Relaxed structures from a DFT study of an N vacancy near the interface of pseudomorphic Al0.5Ga0.5N on GaN(0001)

They can include metastable forms and reference structures, such as a clean host or a free molecule. Learned potentials proposed many of the starting structures, and made any amorphous part.

A periodic cell (Al40Ga120N159, net moment 1 μB), relaxed in r2SCAN:
319
Lattice="12.7344 0 0 0 11.0283 0 0 0 25.6158" pbc="T T T"
N 0.003 1.861 0.737
N 3.18 1.858 0.69
N 6.37 1.853 0.732
N 9.548 1.851 0.687
N 1.59 4.615 0.677
N 4.772 4.605 0.735
N 7.958 4.603 0.69
N 11.151 4.604 0.737
N 3.197 7.373 0.711
N 6.367 7.362 0.682
N 9.552 7.364 0.728
N 12.721 7.371 0.666
N 1.593 10.125 0.722
N 4.777 10.126 0.68
N 7.961 10.122 0.729
N 11.138 10.126 0.68
Ga 4.77 0.932 1.34
Ga 11.138 0.932 1.341
Ga 9.549 3.686 1.349
Ga 4.781 6.447 1.349
Ga 7.954 6.441 1.341
Ga 11.147 6.447 1.349
Ga 1.586 6.463 1.298
Ga 3.191 9.211 1.342
Ga 6.361 9.198 1.338
Ga 12.726 9.204 1.33
Ga 1.597 0.935 1.351
Ga 7.964 0.933 1.354
Ga 0.019 3.702 1.369
Ga 3.166 3.695 1.352
Ga 6.369 3.692 1.36
Ga 9.556 9.205 1.351
N 1.59 6.513 3.236
N 1.593 0.931 3.302
N 4.77 0.938 3.298
N 7.96 0.93 3.309
N 11.143 0.938 3.299
N 0.038 3.711 3.341
N 3.151 3.706 3.327
N 6.36 3.691 3.318
N 9.559 3.688 3.312
N 4.777 6.44 3.303
N 7.957 6.439 3.299
N 11.144 6.439 3.304
N 3.191 9.218 3.294
N 6.364 9.198 3.298
N 9.553 9.199 3.306
N 12.726 9.215 3.287
Ga 6.365 1.847 3.937
Ga 9.553 1.848 3.941
Ga 0.007 1.853 3.937
Ga 3.175 1.854 3.939
Ga 7.96 4.603 3.944
Ga 3.192 7.381 3.912
Ga 6.367 7.358 3.936
Ga 9.551 7.356 3.933
Ga 12.725 7.381 3.915
Ga 1.59 10.119 3.927
Ga 4.778 10.127 3.936
Ga 7.958 10.115 3.934
Ga 11.141 10.126 3.936
Ga 4.756 4.603 3.953
Ga 11.161 4.602 3.955
Ga 1.599 4.718 3.982
N 3.178 1.809 5.889
N 6.364 1.834 5.894
N 9.551 1.833 5.897
N 12.732 1.802 5.889
N 4.695 4.567 5.913
N 7.958 4.582 5.901
N 11.219 4.565 5.915
N 6.363 7.335 5.893
N 9.554 7.333 5.891
N 3.194 7.357 5.869
N 12.726 7.35 5.871
N 1.59 10.093 5.884
N 4.777 10.104 5.892
N 7.957 10.101 5.893
N 11.139 10.098 5.892
Ga 1.596 6.37 6.392
Ga 1.589 0.894 6.528
Ga 4.777 0.912 6.53
Ga 7.956 0.914 6.528
Ga 11.136 0.906 6.531
Ga 6.338 3.669 6.53
Ga 9.576 3.668 6.531
Ga 4.762 6.415 6.522
Ga 7.958 6.423 6.528
Ga 11.153 6.413 6.524
Ga 0.002 9.181 6.523
Ga 3.181 9.184 6.523
Ga 6.365 9.178 6.524
Ga 9.55 9.176 6.524
Ga 0.121 3.623 6.573
Ga 3.052 3.633 6.564
N 1.59 6.387 8.4
N 1.589 0.9 8.488
N 4.772 0.905 8.485
N 7.956 0.909 8.486
N 11.14 0.903 8.486
N 3.185 3.658 8.518
N 6.363 3.665 8.486
N 9.549 3.665 8.484
N 12.724 3.655 8.528
N 4.775 6.419 8.479
N 7.957 6.423 8.483
N 11.138 6.418 8.48
N 0 9.172 8.477
N 3.179 9.173 8.479
N 6.365 9.179 8.48
N 9.547 9.177 8.483
Ga 3.181 1.816 9.128
Ga 6.362 1.826 9.121
Ga 9.55 1.827 9.119
Ga 12.73 1.812 9.134
Ga 1.589 4.579 9.126
Ga 4.775 4.584 9.121
Ga 7.957 4.584 9.113
Ga 11.134 4.584 9.124
Ga 0.011 7.325 9.084
Ga 3.169 7.324 9.086
Ga 6.365 7.342 9.114
Ga 9.549 7.34 9.117
Ga 1.589 10.09 9.118
Ga 4.773 10.093 9.114
Ga 7.956 10.098 9.117
Ga 11.142 10.091 9.115
N 0.006 7.338 11.049
N 3.183 1.825 11.08
N 6.362 1.827 11.079
N 9.551 1.829 11.074
N 12.73 1.821 11.088
N 1.591 4.589 11.079
N 4.772 4.585 11.08
N 7.959 4.586 11.07
N 11.135 4.585 11.083
N 3.172 7.335 11.055
N 6.366 7.343 11.07
N 9.547 7.341 11.076
N 1.587 10.095 11.076
N 4.775 10.098 11.07
N 7.954 10.098 11.076
N 11.143 10.097 11.07
Ga 1.591 0.905 11.712
Ga 4.772 0.905 11.718
Ga 7.958 0.91 11.705
Ga 11.137 0.904 11.719
Ga 3.18 3.665 11.715
Ga 6.367 3.668 11.706
Ga 9.545 3.666 11.717
Ga 12.732 3.667 11.705
Ga 1.588 6.423 11.715
Ga 4.771 6.426 11.698
Ga 7.955 6.422 11.713
Ga 11.145 6.426 11.699
Ga 3.182 9.175 11.696
Ga 6.363 9.179 11.714
Ga 9.549 9.181 11.704
Ga 12.731 9.172 11.707
N 1.622 0.929 13.663
N 4.743 0.894 13.683
N 7.989 0.931 13.659
N 11.109 0.893 13.684
N 0.03 3.688 13.659
N 3.151 3.651 13.682
N 6.397 3.688 13.659
N 9.517 3.652 13.684
N 1.559 6.41 13.681
N 4.803 6.447 13.654
N 7.926 6.409 13.68
N 11.174 6.447 13.655
N 3.214 9.2 13.652
N 6.335 9.166 13.681
N 9.58 9.202 13.657
N 12.701 9.163 13.677
Ga -0.001 1.832 14.276
Al 3.183 1.832 14.264
Ga 6.367 1.833 14.276
Al 9.549 1.832 14.265
Al 1.59 4.589 14.262
Ga 4.775 4.591 14.274
Al 7.957 4.59 14.264
Ga 11.142 4.591 14.274
Al -0.001 7.347 14.264
Ga 3.183 7.347 14.276
Al 6.365 7.346 14.261
Ga 9.551 7.347 14.273
Ga 1.592 10.101 14.274
Al 4.773 10.102 14.262
Ga 7.959 10.104 14.275
Al 11.142 10.102 14.262
N 3.15 1.817 16.16
N 9.516 1.817 16.16
N 0.028 1.853 16.235
N 6.396 1.853 16.235
N 1.558 4.574 16.158
N 4.804 4.611 16.233
N 7.925 4.574 16.159
N 11.171 4.611 16.233
N 6.333 7.331 16.157
N 12.7 7.331 16.159
N 3.212 7.367 16.234
N 9.579 7.367 16.233
N 1.62 10.123 16.233
N 4.74 10.087 16.158
N 7.987 10.124 16.234
N 11.109 10.087 16.158
Al 1.595 0.92 16.798
Ga 4.766 0.912 16.804
Al 7.962 0.92 16.8
Ga 11.133 0.912 16.804
Al 0.003 3.677 16.799
Ga 3.175 3.67 16.803
Al 6.37 3.677 16.799
Ga 9.541 3.67 16.804
Ga 1.583 6.427 16.804
Al 4.779 6.434 16.799
Ga 7.95 6.427 16.803
Al 11.145 6.434 16.799
Al 3.187 9.191 16.8
Ga 6.358 9.184 16.803
Al 9.554 9.191 16.799
Ga 12.725 9.184 16.804
N 1.626 0.942 18.693
N 7.993 0.941 18.695
N 0.034 3.699 18.693
N 6.401 3.698 18.694
N 4.81 6.455 18.693
N 11.176 6.455 18.693
N 3.218 9.213 18.694
N 9.585 9.213 18.693
N 4.742 0.903 18.763
N 11.109 0.903 18.764
N 3.151 3.66 18.763
N 9.517 3.659 18.764
N 1.559 6.417 18.764
N 7.926 6.416 18.763
N 6.334 9.174 18.763
N 12.701 9.174 18.764
Ga 0.007 1.845 19.334
Al 3.178 1.838 19.333
Ga 6.374 1.845 19.335
Al 9.545 1.838 19.334
Al 1.586 4.595 19.332
Ga 4.782 4.601 19.334
Al 7.954 4.595 19.334
Ga 11.149 4.601 19.334
Ga 3.191 7.359 19.333
Al 6.362 7.352 19.333
Ga 9.557 7.359 19.334
Al 12.729 7.352 19.332
Ga 1.598 10.117 19.333
Al 4.771 10.11 19.333
Ga 7.966 10.116 19.334
Al 11.136 10.11 19.333
N 3.147 1.824 21.225
N 9.515 1.824 21.227
N 1.556 4.58 21.225
N 7.923 4.58 21.227
N 6.332 7.338 21.225
N 12.697 7.338 21.225
N 4.741 10.096 21.225
N 11.105 10.096 21.225
N 0.031 1.863 21.295
N 6.398 1.863 21.297
N 4.807 4.619 21.295
N 11.173 4.619 21.295
N 3.215 7.377 21.295
N 9.581 7.377 21.295
N 1.623 10.136 21.294
N 7.99 10.134 21.296
Al 1.596 0.93 21.867
Ga 4.766 0.922 21.866
Al 7.963 0.928 21.868
Ga 11.133 0.922 21.866
Al 0.003 3.686 21.866
Ga 3.175 3.678 21.864
Al 6.371 3.686 21.868
Ga 9.541 3.678 21.868
Ga 1.582 6.435 21.862
Al 4.781 6.441 21.864
Ga 7.95 6.434 21.866
Al 11.145 6.441 21.865
Al 3.188 9.201 21.863
Ga 6.358 9.191 21.865
Al 9.554 9.199 21.866
Ga 12.724 9.194 21.861
N 4.74 0.912 23.826
N 11.109 0.912 23.827
N 1.627 0.954 23.763
N 7.995 0.95 23.763
N 0.036 3.708 23.76
N 3.149 3.667 23.823
N 6.403 3.707 23.764
N 9.517 3.667 23.828
N 1.557 6.426 23.821
N 7.925 6.421 23.826
N 4.814 6.461 23.758
N 11.176 6.461 23.759
N 3.221 9.225 23.756
N 6.333 9.18 23.824
N 9.586 9.221 23.761
N 12.698 9.184 23.819
Al 9.547 1.848 24.404
Ga 0.005 1.856 24.397
Al 3.18 1.851 24.404
Ga 6.373 1.852 24.395
Al 1.589 4.605 24.395
Ga 4.779 4.606 24.396
Al 7.956 4.603 24.405
Ga 11.149 4.606 24.397
Ga 3.194 7.369 24.38
Al 6.365 7.36 24.399
Ga 9.555 7.364 24.392
Al 12.726 7.364 24.389
Ga 1.596 10.124 24.387
Al 4.774 10.12 24.398
Ga 7.964 10.122 24.393
Al 11.138 10.12 24.398

A periodic cell (Al40Ga120N159, charge -2, net moment 1 μB), relaxed in r2SCAN:
319
Lattice="12.7344 0 0 0 11.0283 0 0 0 25.6158" pbc="T T T"
N 3.159 1.84 0.686
N 6.345 1.83 0.728
N 9.528 1.822 0.668
N 12.716 1.8 0.691
N 1.557 4.576 0.664
N 4.74 4.585 0.736
N 7.925 4.585 0.672
N 11.1 4.595 0.689
N 3.159 7.334 0.738
N 6.347 7.345 0.681
N 9.535 7.342 0.722
N 12.727 7.331 0.684
N 1.578 10.095 0.728
N 4.753 10.104 0.685
N 7.944 10.101 0.725
N 11.129 10.082 0.675
Ga 11.116 0.893 1.33
Ga 12.69 3.649 1.289
Ga 9.516 3.661 1.328
Ga 7.936 6.42 1.343
Ga 6.342 9.182 1.348
Ga 1.581 0.911 1.355
Ga 4.74 0.916 1.358
Ga 7.943 0.914 1.354
Ga 3.129 3.675 1.38
Ga 6.341 3.672 1.359
Ga 1.567 6.389 1.38
Ga 4.762 6.427 1.365
Ga 11.136 6.425 1.352
Ga 3.171 9.178 1.364
Ga 9.54 9.18 1.356
Ga 12.719 9.163 1.355
N 12.607 3.598 3.182
N 1.583 0.911 3.301
N 4.736 0.93 3.313
N 7.933 0.912 3.301
N 11.102 0.87 3.278
N 3.106 3.7 3.338
N 6.33 3.675 3.303
N 9.495 3.656 3.276
N 1.581 6.358 3.338
N 4.771 6.433 3.307
N 7.945 6.426 3.296
N 11.141 6.424 3.298
N 3.173 9.176 3.308
N 6.347 9.193 3.301
N 9.536 9.173 3.303
N 12.732 9.153 3.312
Ga 6.342 1.839 3.942
Ga 9.533 1.822 3.93
Ga 12.693 1.8 3.901
Ga 7.926 4.587 3.942
Ga 11.094 4.573 3.9
Ga 9.549 7.335 3.939
Ga 6.359 7.354 3.945
Ga 1.585 10.102 3.946
Ga 7.948 10.102 3.938
Ga 11.138 10.073 3.945
Ga 3.147 1.875 3.983
Ga 4.732 4.595 3.953
Ga 0.023 7.305 3.98
Ga 3.166 7.329 3.955
Ga 4.755 10.118 3.951
Ga 1.399 4.483 4.072
N 9.552 1.823 5.883
N 12.709 1.792 5.853
N 6.369 1.853 5.896
N 3.148 1.988 5.936
N 4.843 4.634 5.892
N 7.973 4.599 5.893
N 11.108 4.592 5.853
N 0.121 7.257 5.934
N 9.588 7.346 5.892
N 3.256 7.413 5.893
N 6.409 7.386 5.897
N 1.609 10.129 5.898
N 7.975 10.114 5.892
N 11.171 10.064 5.897
N 4.78 10.174 5.904
Ga 0.095 3.719 6.255
Ga 7.956 0.923 6.526
Ga 11.147 0.894 6.517
Ga 1.595 0.961 6.519
Ga 4.742 1.002 6.534
Ga 6.383 3.688 6.534
Ga 9.563 3.666 6.518
Ga 7.99 6.438 6.525
Ga 11.197 6.414 6.516
Ga 4.821 6.464 6.53
Ga 0.052 9.136 6.528
Ga 3.201 9.222 6.535
Ga 6.37 9.224 6.529
Ga 9.566 9.18 6.528
Ga 3.129 3.965 6.608
Ga 1.82 6.26 6.606
N 0.063 3.709 8.353
N 1.61 0.931 8.482
N 4.791 0.937 8.492
N 7.971 0.928 8.487
N 11.159 0.929 8.474
N 6.395 3.69 8.497
N 9.578 3.681 8.476
N 7.982 6.442 8.484
N 11.166 6.442 8.479
N 4.803 6.451 8.499
N 0.018 9.199 8.485
N 3.204 9.211 8.498
N 6.383 9.206 8.488
N 9.567 9.197 8.489
N 3.229 3.683 8.57
N 1.62 6.472 8.569
Ga 9.57 1.846 9.107
Ga 0.022 1.883 9.059
Ga 3.2 1.851 9.123
Ga 6.38 1.852 9.122
Ga 1.617 4.612 9.117
Ga 4.809 4.614 9.145
Ga 7.991 4.604 9.114
Ga 11.198 4.591 9.059
Ga 0.021 7.366 9.121
Ga 3.214 7.377 9.144
Ga 6.394 7.367 9.118
Ga 9.576 7.354 9.113
Ga 1.604 10.125 9.116
Ga 4.794 10.13 9.117
Ga 7.976 10.118 9.118
Ga 11.165 10.121 9.107
N 0.01 1.856 11.047
N 11.164 4.597 11.047
N 3.198 1.842 11.091
N 6.378 1.846 11.087
N 9.565 1.847 11.07
N 1.604 4.604 11.089
N 4.798 4.609 11.107
N 7.981 4.605 11.076
N 0.01 7.366 11.088
N 3.205 7.367 11.107
N 6.389 7.365 11.081
N 9.565 7.357 11.079
N 1.6 10.118 11.083
N 4.793 10.122 11.081
N 7.971 10.116 11.083
N 11.158 10.121 11.071
Ga 1.597 0.933 11.694
Ga 4.786 0.927 11.72
Ga 7.975 0.929 11.702
Ga 11.159 0.932 11.696
Ga 0.014 3.684 11.698
Ga 3.195 3.683 11.709
Ga 6.39 3.686 11.71
Ga 9.574 3.685 11.698
Ga 1.603 6.442 11.709
Ga 4.798 6.448 11.718
Ga 7.975 6.44 11.713
Ga 11.159 6.433 11.692
Ga 0.009 9.199 11.714
Ga 3.198 9.208 11.71
Ga 6.379 9.199 11.716
Ga 9.568 9.198 11.698
N 1.628 0.945 13.659
N 4.754 0.906 13.694
N 8.001 0.943 13.663
N 11.121 0.907 13.678
N 0.039 3.699 13.661
N 3.162 3.664 13.69
N 6.412 3.699 13.669
N 9.531 3.664 13.679
N 1.57 6.421 13.689
N 7.937 6.42 13.689
N 4.819 6.459 13.676
N 11.183 6.452 13.658
N 3.224 9.219 13.67
N 6.345 9.178 13.692
N 9.592 9.213 13.661
N 12.71 9.179 13.69
Ga 0.008 1.844 14.271
Al 3.189 1.844 14.259
Ga 6.378 1.843 14.275
Al 9.561 1.844 14.255
Al 1.6 4.6 14.258
Ga 4.786 4.6 14.273
Al 7.971 4.599 14.261
Ga 11.153 4.599 14.271
Al 0.007 7.356 14.257
Ga 3.192 7.36 14.273
Al 6.378 7.358 14.267
Ga 9.563 7.357 14.269
Ga 1.599 10.118 14.272
Al 4.784 10.115 14.266
Ga 7.97 10.115 14.272
Al 11.15 10.116 14.258
N 3.152 1.82 16.16
N 9.52 1.821 16.157
N 0.032 1.857 16.237
N 6.4 1.857 16.239
N 1.56 4.577 16.159
N 4.808 4.614 16.239
N 7.93 4.578 16.161
N 11.175 4.614 16.237
N 6.338 7.336 16.165
N 12.703 7.335 16.159
N 3.216 7.372 16.239
N 9.584 7.372 16.236
N 1.624 10.129 16.238
N 4.745 10.092 16.165
N 7.992 10.129 16.237
N 11.111 10.093 16.158
Al 1.597 0.923 16.796
Ga 4.769 0.916 16.801
Al 7.966 0.923 16.795
Ga 11.136 0.916 16.799
Al 0.006 3.68 16.795
Ga 3.177 3.673 16.798
Al 6.374 3.68 16.796
Ga 9.546 3.673 16.799
Ga 1.586 6.43 16.798
Al 4.782 6.437 16.796
Ga 7.955 6.43 16.801
Al 11.149 6.437 16.794
Al 3.189 9.194 16.797
Ga 6.362 9.188 16.803
Al 9.557 9.194 16.794
Ga 12.728 9.187 16.797
N 1.624 0.937 18.692
N 7.99 0.938 18.691
N 0.032 3.695 18.691
N 6.399 3.695 18.692
N 4.808 6.452 18.693
N 11.175 6.452 18.691
N 3.216 9.209 18.693
N 9.582 9.209 18.691
N 4.74 0.898 18.764
N 11.106 0.898 18.762
N 3.148 3.656 18.762
N 9.514 3.655 18.763
N 1.557 6.413 18.762
N 7.923 6.413 18.764
N 6.332 9.17 18.766
N 12.699 9.17 18.76
Ga 0.004 1.84 19.329
Al 3.175 1.834 19.329
Ga 6.37 1.841 19.331
Al 9.541 1.832 19.328
Al 1.583 4.59 19.328
Ga 4.779 4.598 19.33
Al 7.949 4.59 19.33
Ga 11.146 4.598 19.328
Al 6.358 7.347 19.332
Al 12.727 7.348 19.327
Ga 3.188 7.355 19.331
Ga 9.554 7.355 19.329
Ga 1.596 10.111 19.33
Al 4.766 10.105 19.332
Ga 7.963 10.112 19.331
Al 11.134 10.103 19.328
N 3.139 1.812 21.219
N 9.503 1.81 21.218
N 1.546 4.569 21.219
N 7.91 4.57 21.22
N 6.32 7.327 21.224
N 12.691 7.326 21.217
N 4.729 10.084 21.224
N 11.098 10.08 21.219
N 0.022 1.849 21.29
N 6.387 1.852 21.293
N 4.796 4.609 21.292
N 11.163 4.609 21.289
N 3.207 7.365 21.293
N 9.572 7.365 21.29
N 1.615 10.12 21.291
N 7.98 10.122 21.292
Al 1.589 0.914 21.861
Ga 4.755 0.909 21.867
Al 7.951 0.916 21.864
Ga 11.121 0.905 21.857
Ga 3.164 3.665 21.863
Al 6.358 3.674 21.866
Ga 9.528 3.664 21.857
Al 12.728 3.672 21.859
Ga 1.573 6.423 21.863
Al 4.769 6.43 21.869
Ga 7.939 6.423 21.864
Al 11.138 6.433 21.86
Al 3.179 9.186 21.869
Ga 6.347 9.18 21.867
Al 9.545 9.187 21.864
Ga 12.717 9.178 21.864
N 0.017 3.686 23.749
N 11.166 6.452 23.748
N 1.62 0.927 23.75
N 4.723 0.892 23.823
N 7.976 0.931 23.755
N 11.088 0.883 23.809
N 3.132 3.647 23.815
N 9.492 3.645 23.809
N 6.381 3.69 23.758
N 1.544 6.404 23.815
N 4.795 6.445 23.762
N 7.908 6.406 23.818
N 3.207 9.199 23.762
N 6.316 9.163 23.822
N 9.571 9.202 23.754
N 12.689 9.159 23.819
Al 3.164 1.833 24.407
Ga 6.354 1.833 24.398
Al 9.53 1.825 24.393
Ga 12.724 1.82 24.373
Al 1.571 4.584 24.395
Ga 4.757 4.588 24.405
Al 7.934 4.585 24.398
Ga 11.122 4.594 24.372
Ga 3.17 7.343 24.407
Al 6.347 7.343 24.404
Ga 9.542 7.346 24.393
Al 12.722 7.338 24.406
Ga 1.584 10.102 24.399
Al 4.756 10.101 24.408
Ga 7.949 10.104 24.395
Al 11.127 10.092 24.399

A periodic cell (Al40Ga120N159, charge -4, net moment 1 μB), relaxed in r2SCAN:
319
Lattice="12.7344 0 0 0 11.0283 0 0 0 25.6158" pbc="T T T"
N 3.196 1.81 0.643
N 6.384 1.835 0.715
N 9.566 1.837 0.679
N 0.02 1.851 0.727
N 1.615 4.591 0.653
N 4.811 4.602 0.688
N 7.98 4.592 0.674
N 11.174 4.593 0.73
N 0.006 7.35 0.667
N 3.199 7.349 0.709
N 6.378 7.347 0.673
N 9.564 7.354 0.724
N 1.605 10.105 0.719
N 4.784 10.095 0.671
N 7.972 10.109 0.724
N 11.153 10.115 0.679
Ga 4.782 0.905 1.337
Ga 3.212 3.657 1.295
Ga 1.599 6.419 1.348
Ga 7.965 6.427 1.349
Ga 0.006 9.182 1.348
Ga 6.371 9.18 1.347
Ga 1.609 0.92 1.358
Ga 7.98 0.923 1.359
Ga 11.161 0.926 1.359
Ga 0.052 3.694 1.399
Ga 6.389 3.678 1.354
Ga 9.572 3.675 1.354
Ga 4.787 6.431 1.356
Ga 11.163 6.434 1.365
Ga 3.196 9.181 1.367
Ga 9.572 9.196 1.363
N 3.28 3.615 3.186
N 1.601 0.917 3.296
N 4.804 0.884 3.279
N 7.981 0.916 3.304
N 11.167 0.937 3.306
N 0.07 3.709 3.338
N 6.404 3.669 3.295
N 9.58 3.68 3.299
N 1.59 6.432 3.269
N 4.775 6.426 3.297
N 7.963 6.429 3.297
N 11.147 6.436 3.301
N 0.001 9.196 3.29
N 3.187 9.176 3.311
N 6.377 9.174 3.295
N 9.565 9.196 3.308
Ga 3.211 1.823 3.918
Ga 6.376 1.829 3.935
Ga 9.571 1.846 3.95
Ga 4.784 4.572 3.93
Ga 7.982 4.59 3.95
Ga 0.014 7.347 3.947
Ga 6.361 7.335 3.947
Ga 9.558 7.351 3.947
Ga 1.593 10.111 3.946
Ga 4.778 10.087 3.95
Ga 7.963 10.104 3.942
Ga 0.033 1.883 3.979
Ga 11.19 4.596 3.967
Ga 3.155 7.319 3.968
Ga 11.158 10.127 3.953
Ga 1.756 4.573 4.117
N 3.218 1.751 5.857
N 6.367 1.821 5.888
N 9.542 1.849 5.9
N 0.017 1.934 5.923
N 4.761 4.568 5.879
N 7.941 4.588 5.899
N 11.11 4.606 5.902
N 3.082 7.282 5.918
N 6.33 7.331 5.897
N 9.512 7.366 5.898
N 12.644 7.438 5.879
N 1.574 10.121 5.898
N 4.76 10.06 5.899
N 7.942 10.106 5.895
N 11.123 10.166 5.903
Ga 2.985 3.678 6.322
Ga 4.776 0.886 6.521
Ga 7.958 0.919 6.528
Ga 1.586 0.954 6.518
Ga 11.168 0.987 6.532
Ga 6.333 3.667 6.523
Ga 9.55 3.688 6.532
Ga 1.369 6.232 6.514
Ga 4.706 6.397 6.516
Ga 7.93 6.427 6.526
Ga 11.119 6.44 6.523
Ga 3.138 9.138 6.525
Ga 6.352 9.166 6.528
Ga 9.547 9.206 6.526
Ga 12.712 9.225 6.531
Ga 0.164 3.92 6.614
N 3.157 3.689 8.438
N 1.579 0.922 8.49
N 4.768 0.917 8.483
N 7.95 0.921 8.492
N 11.129 0.927 8.495
N 6.351 3.674 8.487
N 9.529 3.683 8.496
N 4.758 6.434 8.486
N 7.942 6.435 8.488
N 11.12 6.442 8.498
N 1.575 6.457 8.537
N 3.171 9.194 8.49
N 6.356 9.188 8.489
N 9.537 9.196 8.491
N 12.717 9.205 8.495
N 12.691 3.669 8.605
Ga 6.351 1.839 9.112
Ga 9.543 1.847 9.118
Ga 12.722 1.84 9.13
Ga 3.171 1.868 9.079
Ga 1.579 4.603 9.107
Ga 4.734 4.584 9.083
Ga 7.937 4.596 9.112
Ga 11.117 4.604 9.139
Ga 6.345 7.347 9.109
Ga 3.16 7.352 9.111
Ga 9.533 7.356 9.116
Ga 12.722 7.361 9.12
Ga 1.581 10.117 9.113
Ga 4.76 10.111 9.108
Ga 7.944 10.111 9.116
Ga 11.13 10.121 9.115
N 3.176 1.843 11.066
N 6.355 1.839 11.083
N 9.541 1.844 11.085
N 12.722 1.828 11.107
N 1.587 4.601 11.096
N 4.76 4.596 11.073
N 7.946 4.6 11.08
N 11.115 4.606 11.113
N 3.176 7.357 11.093
N 6.357 7.356 11.078
N 9.531 7.357 11.088
N 12.716 7.362 11.094
N 1.58 10.11 11.087
N 4.767 10.114 11.076
N 7.944 10.112 11.085
N 11.13 10.115 11.083
Ga 1.59 0.923 11.7
Ga 4.759 0.923 11.703
Ga 7.949 0.924 11.702
Ga 11.13 0.92 11.72
Ga 3.172 3.678 11.704
Ga 6.351 3.682 11.695
Ga 9.532 3.68 11.72
Ga 12.725 3.681 11.69
Ga 1.579 6.437 11.704
Ga 4.765 6.432 11.697
Ga 7.942 6.435 11.711
Ga 11.128 6.444 11.712
Ga 3.176 9.193 11.7
Ga 6.352 9.191 11.709
Ga 9.54 9.195 11.703
Ga 12.722 9.196 11.714
N 1.622 0.94 13.669
N 4.739 0.903 13.688
N 7.985 0.939 13.667
N 11.103 0.903 13.699
N 0.025 3.697 13.666
N 3.149 3.659 13.692
N 6.393 3.696 13.664
N 9.51 3.659 13.699
N 1.554 6.42 13.693
N 7.921 6.417 13.692
N 4.803 6.452 13.666
N 11.167 6.458 13.677
N 3.211 9.213 13.668
N 6.33 9.174 13.69
N 9.577 9.212 13.668
N 12.697 9.178 13.695
Al 3.18 1.841 14.259
Ga 6.362 1.841 14.268
Al 9.544 1.84 14.264
Ga 12.732 1.843 14.267
Al 1.586 4.598 14.253
Ga 4.771 4.597 14.269
Al 7.951 4.597 14.261
Ga 11.139 4.598 14.269
Ga 3.18 7.355 14.267
Al 6.36 7.354 14.259
Ga 9.545 7.356 14.274
Al 12.73 7.356 14.26
Ga 1.59 10.114 14.271
Al 4.77 10.112 14.258
Ga 7.954 10.112 14.271
Al 11.137 10.112 14.264
N 3.149 1.82 16.162
N 9.514 1.82 16.164
N 0.028 1.857 16.239
N 6.396 1.857 16.239
N 1.556 4.577 16.158
N 4.804 4.614 16.24
N 7.922 4.578 16.163
N 11.17 4.614 16.24
N 6.332 7.335 16.161
N 12.698 7.335 16.163
N 3.212 7.371 16.238
N 9.578 7.372 16.243
N 1.62 10.128 16.241
N 4.74 10.092 16.16
N 7.987 10.129 16.241
N 11.106 10.091 16.165
Al 1.595 0.923 16.793
Ga 4.766 0.916 16.797
Al 7.962 0.923 16.795
Ga 11.133 0.916 16.798
Al 0.003 3.68 16.791
Ga 3.174 3.673 16.795
Al 6.37 3.68 16.794
Ga 9.541 3.673 16.798
Ga 1.582 6.43 16.795
Al 4.778 6.437 16.792
Ga 7.949 6.43 16.799
Al 11.146 6.437 16.794
Al 3.187 9.194 16.792
Ga 6.357 9.187 16.797
Al 9.553 9.195 16.797
Ga 12.725 9.187 16.798
N 1.63 0.941 18.689
N 7.999 0.94 18.691
N 0.039 3.698 18.688
N 6.407 3.697 18.69
N 4.815 6.455 18.689
N 11.181 6.455 18.69
N 3.223 9.212 18.688
N 9.589 9.212 18.693
N 4.746 0.9 18.762
N 11.113 0.901 18.763
N 3.154 3.658 18.761
N 9.522 3.658 18.763
N 1.562 6.415 18.761
N 7.93 6.415 18.763
N 6.338 9.172 18.762
N 12.704 9.172 18.763
Ga 0.011 1.844 19.326
Al 3.182 1.835 19.326
Ga 6.379 1.843 19.327
Al 9.55 1.836 19.329
Al 1.59 4.593 19.325
Ga 4.787 4.6 19.325
Al 7.959 4.593 19.328
Ga 11.154 4.601 19.327
Ga 3.194 7.358 19.324
Al 6.367 7.35 19.327
Ga 9.562 7.358 19.33
Al 12.732 7.35 19.327
Ga 1.603 10.114 19.326
Al 4.774 10.106 19.326
Ga 7.97 10.114 19.33
Al 11.141 10.108 19.33
N 3.154 1.815 21.215
N 9.523 1.818 21.22
N 1.562 4.574 21.214
N 7.933 4.575 21.217
N 6.34 7.332 21.215
N 12.703 7.331 21.217
N 4.747 10.086 21.215
N 11.113 10.089 21.22
N 0.038 1.857 21.286
N 6.408 1.855 21.287
N 4.817 4.613 21.286
N 11.182 4.614 21.288
N 3.222 7.371 21.284
N 9.59 7.371 21.291
N 1.629 10.126 21.286
N 7.998 10.127 21.291
Al 1.601 0.92 21.859
Ga 4.775 0.911 21.857
Al 7.973 0.922 21.865
Ga 11.142 0.914 21.866
Al 0.012 3.678 21.86
Ga 3.182 3.67 21.856
Al 6.383 3.678 21.858
Ga 9.551 3.671 21.866
Ga 1.589 6.428 21.858
Al 4.788 6.438 21.856
Ga 7.957 6.427 21.864
Al 11.155 6.435 21.865
Al 3.195 9.193 21.86
Ga 6.365 9.184 21.863
Al 9.564 9.193 21.867
Ga 12.731 9.185 21.863
N 1.634 0.937 23.744
N 0.049 3.696 23.745
N 6.424 3.694 23.744
N 4.825 6.458 23.74
N 3.229 9.211 23.746
N 4.757 0.892 23.807
N 8.011 0.939 23.753
N 11.121 0.9 23.819
N 3.164 3.652 23.805
N 9.533 3.655 23.819
N 1.567 6.413 23.807
N 7.936 6.411 23.816
N 11.189 6.451 23.752
N 6.345 9.168 23.815
N 9.599 9.211 23.755
N 12.709 9.17 23.815
Ga 0.019 1.846 24.403
Al 3.192 1.826 24.384
Ga 6.385 1.839 24.392
Al 9.562 1.836 24.406
Al 1.602 4.592 24.392
Ga 4.801 4.601 24.376
Al 7.972 4.591 24.403
Ga 11.168 4.596 24.406
Al 0.007 7.349 24.4
Al 6.374 7.348 24.401
Ga 3.2 7.354 24.39
Ga 9.569 7.354 24.399
Ga 1.608 10.111 24.396
Al 4.781 10.102 24.4
Ga 7.976 10.111 24.398
Al 11.151 10.109 24.406
